Relaxed point defects in Ca2ZnN2 (I4/mmm)

Each is one defect in a periodic cell, named by the atoms that it adds and removes. Nearby atoms may have rearranged, and its site needn't be the most stable one. Unless it was free, the lattice is the bulk crystal's, which may come from another functional.

Zn in place of one N atom (Ca24N23Zn13, charge +3), loosely relaxed in r2SCAN:
60
Lattice="7.1426 -7.1426 0 8.9282 1.7856 -6.2524 8.9282 1.7856 6.2524" pbc="T T T"
Zn 16.021 -5.361 -6.142
Ca 14.249 -3.206 -4.45
N 12.473 -1.701 -4.481
Ca 10.761 -0.046 -4.216
Zn 14.273 -5.353 -3.051
Ca 8.934 -1.77 -2.091
Ca 12.52 -1.79 -2.073
Ca 16.125 -1.776 -2.089
Ca 16.11 1.773 -2.061
Ca 8.835 -5.364 -2.02
N 14.37 -3.662 -2.02
Ca 19.693 -1.767 -2.021
N 7.195 0.104 -2.007
Ca 12.604 1.793 -2.019
N 7.132 -3.52 -1.895
N 14.317 -0.052 -1.89
N 17.868 -0.007 -1.879
Ca 12.101 -5.373 -1.833
N 17.944 -3.553 -1.804
N 21.488 -3.581 -1.751
N 10.665 -3.526 -1.81
N 3.508 -0.038 -1.797
N 10.794 -0.018 -1.823
Ca 9.312 1.798 -1.66
Zn 14.31 -3.661 -0.149
Zn 7.207 -3.513 -0.075
Zn 14.239 -0.095 -0.076
Zn 17.918 -0.029 -0.063
Zn 7.159 0.091 -0.136
Zn 10.671 -3.497 0.013
Zn 17.985 -3.502 0.026
Zn 10.809 -0.086 0.007
Zn 3.465 -0.05 0.03
Zn 21.579 -3.581 0.075
N 14.309 -3.61 1.671
N 7.139 0.023 1.683
N 10.732 -3.576 1.829
N 17.945 -3.579 1.838
N 7.195 -3.541 1.751
N 14.251 -0.089 1.753
N 3.507 0.018 1.85
N 10.731 -0.003 1.815
N 17.908 -0.027 1.765
Ca 16.009 1.416 1.813
N 21.622 -3.575 1.938
Ca 9.023 -5.258 2.034
Ca 12.511 -5.342 2.023
Ca 16.083 -1.868 1.968
Ca 8.948 -1.757 1.99
Ca 12.503 -1.818 1.998
Ca 19.659 -1.779 2.042
Ca 5.381 -1.698 1.974
Ca 12.486 1.736 2.031
Ca 8.94 1.767 2.056
Ca 14.293 -3.568 4.184
Ca 10.689 -0.006 4.212
Ca 14.255 -0.031 4.179
N 12.521 -1.783 4.386
N 16.052 -5.348 4.497
Zn 12.451 -1.713 6.194
